Relaxed structures from a DFT study of CNC(CH2)NC adsorbed on Rh(111) precovered with 9.9 O per nm²

They can include metastable forms and reference structures, such as a clean host or a free molecule. Learned potentials proposed many of the starting structures, and made any amorphous part.

A slab (C4H2N2O10Rh64), relaxed in rev-vdW-DF2 with the first 32 atoms held:
82
Lattice="10.7803 0 0 -5.3901 9.336 0 0 0 25" pbc="T T F"
Rh 0 1.556 6
Rh 2.695 1.556 6
Rh 5.39 1.556 6
Rh 8.085 1.556 6
Rh -1.347 3.89 6
Rh 1.347 3.89 6
Rh 4.043 3.89 6
Rh 6.738 3.89 6
Rh -2.695 6.224 6
Rh 0 6.224 6
Rh 2.695 6.224 6
Rh 5.39 6.224 6
Rh -4.043 8.558 6
Rh -1.348 8.558 6
Rh 1.348 8.558 6
Rh 4.043 8.558 6
Rh 1.347 0.778 8.2
Rh 4.043 0.778 8.2
Rh 6.738 0.778 8.2
Rh 9.433 0.778 8.2
Rh 0 3.112 8.2
Rh 2.695 3.112 8.2
Rh 5.39 3.112 8.2
Rh 8.085 3.112 8.2
Rh -1.347 5.446 8.2
Rh 1.347 5.446 8.2
Rh 4.043 5.446 8.2
Rh 6.738 5.446 8.2
Rh -2.695 7.78 8.2
Rh 0 7.78 8.2
Rh 2.695 7.78 8.2
Rh 5.39 7.78 8.2
Rh 0.001 9.323 10.333
Rh -0.001 0.015 10.357
Rh 8.098 0 10.377
Rh 1.349 2.331 10.379
Rh 4.052 2.333 10.393
Rh 6.733 2.334 10.394
Rh 9.432 2.332 10.383
Rh -2.683 4.67 10.364
Rh 0.004 4.669 10.373
Rh 2.685 4.668 10.366
Rh 5.393 4.662 10.382
Rh -4.045 7.01 10.377
Rh -1.361 7.008 10.374
Rh 1.365 7.008 10.375
Rh 4.053 7.009 10.376
Rh -2.704 9.335 10.376
Rh 5.384 1.554 12.642
Rh 1.329 3.949 12.615
Rh 4.062 3.906 12.624
Rh 6.7 3.904 12.619
Rh -1.346 3.95 12.619
Rh -0.008 6.259 12.571
Rh -1.357 8.532 12.595
Rh 1.345 8.531 12.599
Rh -4.042 8.553 12.639
Rh 4.024 8.552 12.636
Rh 2.711 1.563 12.735
Rh 8.051 1.562 12.742
Rh 5.381 6.241 12.69
Rh -2.64 6.274 12.664
Rh 2.626 6.277 12.661
Rh -0.008 1.617 12.871
O 2.707 3.2 13.849
O 8.056 3.203 13.849
O 1.402 0.717 13.904
O 4.088 0.706 13.869
O 6.677 0.707 13.876
O 9.366 0.714 13.905
O -0.008 3.322 13.914
O 3.982 5.457 13.859
O 6.784 5.454 13.853
O 5.383 7.798 13.855
C -1.344 6.919 14.049
C 1.323 6.905 14.051
N -1.202 7.004 15.284
N 1.184 6.985 15.286
C -0.01 7.053 15.993
C -0.011 7.15 17.347
H -0.954 7.197 17.885
H 0.932 7.181 17.887

A slab (C4H2N2O10Rh64), relaxed in rev-vdW-DF2 with the first 32 atoms held:
82
Lattice="10.7803 0 0 -5.3901 9.336 0 0 0 25" pbc="T T F"
Rh 0 1.556 6
Rh 2.695 1.556 6
Rh 5.39 1.556 6
Rh 8.085 1.556 6
Rh -1.347 3.89 6
Rh 1.347 3.89 6
Rh 4.043 3.89 6
Rh 6.738 3.89 6
Rh -2.695 6.224 6
Rh 0 6.224 6
Rh 2.695 6.224 6
Rh 5.39 6.224 6
Rh -4.043 8.558 6
Rh -1.348 8.558 6
Rh 1.348 8.558 6
Rh 4.043 8.558 6
Rh 1.347 0.778 8.2
Rh 4.043 0.778 8.2
Rh 6.738 0.778 8.2
Rh 9.433 0.778 8.2
Rh 0 3.112 8.2
Rh 2.695 3.112 8.2
Rh 5.39 3.112 8.2
Rh 8.085 3.112 8.2
Rh -1.347 5.446 8.2
Rh 1.347 5.446 8.2
Rh 4.043 5.446 8.2
Rh 6.738 5.446 8.2
Rh -2.695 7.78 8.2
Rh 0 7.78 8.2
Rh 2.695 7.78 8.2
Rh 5.39 7.78 8.2
Rh 2.692 0 10.371
Rh 5.387 0.002 10.374
Rh -1.344 2.333 10.405
Rh 1.338 2.318 10.37
Rh 4.043 2.333 10.353
Rh 6.739 2.333 10.384
Rh -2.696 4.676 10.353
Rh -0.003 4.655 10.357
Rh 2.691 4.661 10.359
Rh 5.391 4.666 10.393
Rh -4.04 6.998 10.425
Rh -1.348 7.002 10.35
Rh 1.352 7 10.393
Rh 4.045 7.01 10.383
Rh -5.386 9.329 10.36
Rh 2.703 9.333 10.378
Rh -1.328 8.563 12.518
Rh 0.013 1.598 12.638
Rh 2.725 1.607 12.608
Rh 5.318 1.561 12.611
Rh 4.03 3.849 12.633
Rh 1.328 3.854 12.609
Rh 6.737 3.89 12.621
Rh 0.051 6.213 12.587
Rh 2.646 6.205 12.59
Rh 1.318 8.486 12.647
Rh 4.025 8.559 12.639
Rh 8.022 1.52 12.705
Rh -1.305 3.891 12.652
Rh 5.34 6.214 12.749
Rh -2.655 6.252 12.854
Rh -4.018 8.597 12.862
O 9.441 0.79 13.844
O 8.083 3.121 13.84
O 6.607 0.716 13.866
O 1.397 0.947 13.903
O 4.034 2.327 13.938
O -1.19 5.428 13.908
O 3.915 5.383 13.881
O 6.688 5.368 13.903
O 5.292 7.788 13.919
O -2.483 7.911 13.928
C 1.337 7.087 14.069
C 1.34 4.231 14.438
N 1.342 7.001 15.307
N 1.352 4.662 15.552
C 1.358 5.924 16.168
C 1.38 6.051 17.508
H 1.384 7.041 17.953
H 1.393 5.167 18.14

A slab (C4H2N2O10Rh64), relaxed in rev-vdW-DF2 with the first 32 atoms held:
82
Lattice="10.7803 0 0 -5.3901 9.336 0 0 0 25" pbc="T T F"
Rh 0 1.556 6
Rh 2.695 1.556 6
Rh 5.39 1.556 6
Rh 8.085 1.556 6
Rh -1.347 3.89 6
Rh 1.347 3.89 6
Rh 4.043 3.89 6
Rh 6.738 3.89 6
Rh -2.695 6.224 6
Rh 0 6.224 6
Rh 2.695 6.224 6
Rh 5.39 6.224 6
Rh -4.043 8.558 6
Rh -1.348 8.558 6
Rh 1.348 8.558 6
Rh 4.043 8.558 6
Rh 1.347 0.778 8.2
Rh 4.043 0.778 8.2
Rh 6.738 0.778 8.2
Rh 9.433 0.778 8.2
Rh 0 3.112 8.2
Rh 2.695 3.112 8.2
Rh 5.39 3.112 8.2
Rh 8.085 3.112 8.2
Rh -1.347 5.446 8.2
Rh 1.347 5.446 8.2
Rh 4.043 5.446 8.2
Rh 6.738 5.446 8.2
Rh -2.695 7.78 8.2
Rh 0 7.78 8.2
Rh 2.695 7.78 8.2
Rh 5.39 7.78 8.2
Rh 1.346 2.336 10.335
Rh 0.015 0.006 10.386
Rh 2.703 0.015 10.351
Rh 5.383 0.003 10.367
Rh 8.095 0.009 10.371
Rh 4.051 2.337 10.408
Rh 6.739 2.342 10.36
Rh 9.429 2.327 10.401
Rh -2.693 4.669 10.395
Rh 0.003 4.657 10.376
Rh 2.69 4.665 10.379
Rh 5.392 4.662 10.377
Rh -1.349 7 10.356
Rh 1.349 7.002 10.383
Rh 4.053 7.013 10.364
Rh 6.735 7.001 10.396
Rh -0.03 1.518 12.641
Rh 1.346 3.898 12.647
Rh 0.071 6.259 12.629
Rh 2.665 6.287 12.573
Rh 5.338 6.284 12.618
Rh -4.059 8.542 12.624
Rh 1.334 8.527 12.57
Rh -1.349 8.591 12.556
Rh 4.073 8.582 12.63
Rh 2.705 1.541 12.677
Rh 5.348 1.47 12.653
Rh 8.063 1.486 12.651
Rh -1.34 3.902 12.711
Rh 4.008 3.926 12.749
Rh -2.659 6.269 12.724
Rh 6.724 3.88 12.783
O 0.013 3.078 13.849
O 1.311 0.726 13.86
O 6.705 0.66 13.885
O 5.34 3.019 13.877
O 8.12 3.021 13.88
O 2.65 3.104 13.885
O -1.251 5.503 13.878
O 6.671 5.546 13.863
O 3.964 5.576 13.878
O -2.616 7.892 13.862
C 1.263 6.974 14.06
C 3.729 8.408 14.457
N 1.327 7.012 15.299
N 3.345 8.19 15.567
C 2.251 7.547 16.17
C 2.134 7.47 17.509
H 1.278 6.965 17.946
H 2.894 7.911 18.149

A slab (C4H2N2O10Rh64), relaxed in rev-vdW-DF2 with the first 32 atoms held:
82
Lattice="10.7803 0 0 -5.3901 9.336 0 0 0 25" pbc="T T F"
Rh 0 1.556 6
Rh 2.695 1.556 6
Rh 5.39 1.556 6
Rh 8.085 1.556 6
Rh -1.347 3.89 6
Rh 1.347 3.89 6
Rh 4.043 3.89 6
Rh 6.738 3.89 6
Rh -2.695 6.224 6
Rh 0 6.224 6
Rh 2.695 6.224 6
Rh 5.39 6.224 6
Rh -4.043 8.558 6
Rh -1.348 8.558 6
Rh 1.348 8.558 6
Rh 4.043 8.558 6
Rh 1.347 0.778 8.2
Rh 4.043 0.778 8.2
Rh 6.738 0.778 8.2
Rh 9.433 0.778 8.2
Rh 0 3.112 8.2
Rh 2.695 3.112 8.2
Rh 5.39 3.112 8.2
Rh 8.085 3.112 8.2
Rh -1.347 5.446 8.2
Rh 1.347 5.446 8.2
Rh 4.043 5.446 8.2
Rh 6.738 5.446 8.2
Rh -2.695 7.78 8.2
Rh 0 7.78 8.2
Rh 2.695 7.78 8.2
Rh 5.39 7.78 8.2
Rh 0.019 0.014 10.369
Rh 2.695 0.017 10.359
Rh 8.1 0.005 10.351
Rh 1.361 2.34 10.39
Rh 4.053 2.33 10.36
Rh 6.741 2.336 10.385
Rh 9.428 2.337 10.386
Rh -2.689 4.668 10.396
Rh 0.005 4.658 10.376
Rh 2.702 4.659 10.387
Rh 5.386 4.658 10.381
Rh -4.044 7.004 10.352
Rh -1.339 6.998 10.396
Rh 1.346 7.005 10.364
Rh 4.045 6.989 10.367
Rh -0.002 9.328 10.376
Rh 1.364 8.544 12.51
Rh 8.102 1.475 12.626
Rh 2.683 1.552 12.647
Rh 4.033 3.907 12.64
Rh 5.326 6.244 12.584
Rh 0.054 6.324 12.619
Rh 2.742 6.284 12.637
Rh -1.347 8.528 12.643
Rh -4.073 8.601 12.597
Rh 4.065 8.557 12.563
Rh 0.011 1.484 12.653
Rh -1.33 3.867 12.732
Rh -2.755 6.272 12.722
Rh 5.425 1.509 12.838
Rh 1.353 3.931 12.754
Rh 6.733 3.899 12.758
O -1.289 5.529 13.829
O 6.85 0.566 13.903
O 3.986 0.703 13.888
O 0.016 3.016 13.89
O 8.106 3.006 13.87
O 2.724 3.104 13.87
O 5.343 3.166 13.903
O 6.616 5.531 13.883
O 1.395 5.596 13.895
O -2.758 7.863 13.873
C 10.693 0.041 14.043
C 3.96 7.076 14.032
N 4.082 7.158 15.27
N 5.291 9.216 15.279
C 4.719 8.164 15.981
C 4.773 8.127 17.338
H 4.316 7.299 17.874
H 5.273 8.925 17.881

A slab (C4H2N2O10Rh64), relaxed in rev-vdW-DF2 with the first 32 atoms held:
82
Lattice="10.7803 0 0 -5.3901 9.336 0 0 0 25" pbc="T T F"
Rh 0 1.556 6
Rh 2.695 1.556 6
Rh 5.39 1.556 6
Rh 8.085 1.556 6
Rh -1.347 3.89 6
Rh 1.347 3.89 6
Rh 4.043 3.89 6
Rh 6.738 3.89 6
Rh -2.695 6.224 6
Rh 0 6.224 6
Rh 2.695 6.224 6
Rh 5.39 6.224 6
Rh -4.043 8.558 6
Rh -1.348 8.558 6
Rh 1.348 8.558 6
Rh 4.043 8.558 6
Rh 1.347 0.778 8.2
Rh 4.043 0.778 8.2
Rh 6.738 0.778 8.2
Rh 9.433 0.778 8.2
Rh 0 3.112 8.2
Rh 2.695 3.112 8.2
Rh 5.39 3.112 8.2
Rh 8.085 3.112 8.2
Rh -1.347 5.446 8.2
Rh 1.347 5.446 8.2
Rh 4.043 5.446 8.2
Rh 6.738 5.446 8.2
Rh -2.695 7.78 8.2
Rh 0 7.78 8.2
Rh 2.695 7.78 8.2
Rh 5.39 7.78 8.2
Rh 5.401 0.001 10.378
Rh 8.084 0.014 10.36
Rh -1.34 2.33 10.378
Rh 1.35 2.337 10.399
Rh 4.042 2.334 10.396
Rh 6.735 2.331 10.384
Rh 0 4.659 10.362
Rh 2.703 4.674 10.375
Rh 5.394 4.66 10.385
Rh 8.077 4.676 10.351
Rh -1.332 7.01 10.367
Rh 1.356 7.011 10.387
Rh 4.032 7.008 10.39
Rh 6.717 7.01 10.369
Rh -2.694 9.331 10.352
Rh 5.375 9.327 10.355
Rh -1.354 3.927 12.511
Rh 0.022 1.588 12.64
Rh 1.225 3.905 12.618
Rh 6.791 3.959 12.622
Rh -0.088 6.248 12.637
Rh -2.714 6.259 12.56
Rh -4.071 8.527 12.599
Rh -1.338 8.508 12.586
Rh 1.332 8.553 12.643
Rh 2.676 1.499 12.723
Rh 4.045 3.935 12.732
Rh 5.44 6.281 12.652
Rh 4.041 8.562 12.655
Rh 5.376 1.563 12.756
Rh 2.647 6.226 12.755
Rh 8.103 1.629 12.851
O 2.588 3.138 13.828
O 4.023 0.648 13.885
O 1.301 0.699 13.875
O 6.706 0.724 13.902
O 9.526 0.78 13.887
O 5.464 3.196 13.868
O 8.206 3.333 13.908
O 1.184 5.426 13.895
O 4.11 5.523 13.892
O 2.679 7.82 13.878
C -1.377 6.909 14.036
C 6.737 6.923 14.043
N -3.898 7.003 15.277
N -1.512 6.975 15.273
C -2.703 7.037 15.983
C -2.699 7.12 17.338
H -1.755 7.143 17.875
H -3.64 7.166 17.879

A slab (O10Rh64), relaxed in rev-vdW-DF2 with the first 32 atoms held:
74
Lattice="10.7803 0 0 -5.3901 9.336 0 0 0 25" pbc="T T F"
Rh 0 1.556 6
Rh 2.695 1.556 6
Rh 5.39 1.556 6
Rh 8.085 1.556 6
Rh -1.347 3.89 6
Rh 1.347 3.89 6
Rh 4.043 3.89 6
Rh 6.738 3.89 6
Rh -2.695 6.224 6
Rh 0 6.224 6
Rh 2.695 6.224 6
Rh 5.39 6.224 6
Rh -4.043 8.558 6
Rh -1.348 8.558 6
Rh 1.348 8.558 6
Rh 4.043 8.558 6
Rh 1.347 0.778 8.2
Rh 4.043 0.778 8.2
Rh 6.738 0.778 8.2
Rh 9.433 0.778 8.2
Rh 0 3.112 8.2
Rh 2.695 3.112 8.2
Rh 5.39 3.112 8.2
Rh 8.085 3.112 8.2
Rh -1.347 5.446 8.2
Rh 1.347 5.446 8.2
Rh 4.043 5.446 8.2
Rh 6.738 5.446 8.2
Rh -2.695 7.78 8.2
Rh 0 7.78 8.2
Rh 2.695 7.78 8.2
Rh 5.39 7.78 8.2
Rh 4.046 2.332 10.349
Rh -0.006 4.656 10.345
Rh 2.697 4.662 10.348
Rh -1.355 7.005 10.35
Rh 1.338 2.323 10.37
Rh 6.739 2.332 10.385
Rh 9.431 2.329 10.402
Rh -2.7 4.676 10.357
Rh 5.394 4.666 10.392
Rh -4.04 6.998 10.427
Rh 1.357 6.999 10.357
Rh 4.051 7.011 10.384
Rh -5.386 9.328 10.365
Rh -2.7 9.335 10.376
Rh -0.002 9.333 10.373
Rh 2.708 9.33 10.375
Rh 1.319 3.903 12.501
Rh -1.315 8.554 12.532
Rh 0.019 1.618 12.645
Rh 2.721 1.629 12.621
Rh 5.314 1.566 12.617
Rh 4.013 3.849 12.626
Rh -1.285 3.886 12.649
Rh 6.74 3.893 12.629
Rh 0.079 6.226 12.553
Rh 2.609 6.222 12.562
Rh 1.305 8.461 12.568
Rh 4.007 8.547 12.648
Rh 8.028 1.52 12.707
Rh 5.331 6.213 12.753
Rh -2.648 6.252 12.878
Rh -4.015 8.608 12.856
O 6.606 0.628 13.827
O 9.447 0.788 13.839
O 8.095 3.128 13.839
O 1.394 0.965 13.906
O 4.032 2.341 13.945
O -1.106 5.446 13.89
O 3.829 5.408 13.854
O 6.683 5.364 13.912
O 5.293 7.788 13.916
O -2.482 7.916 13.934
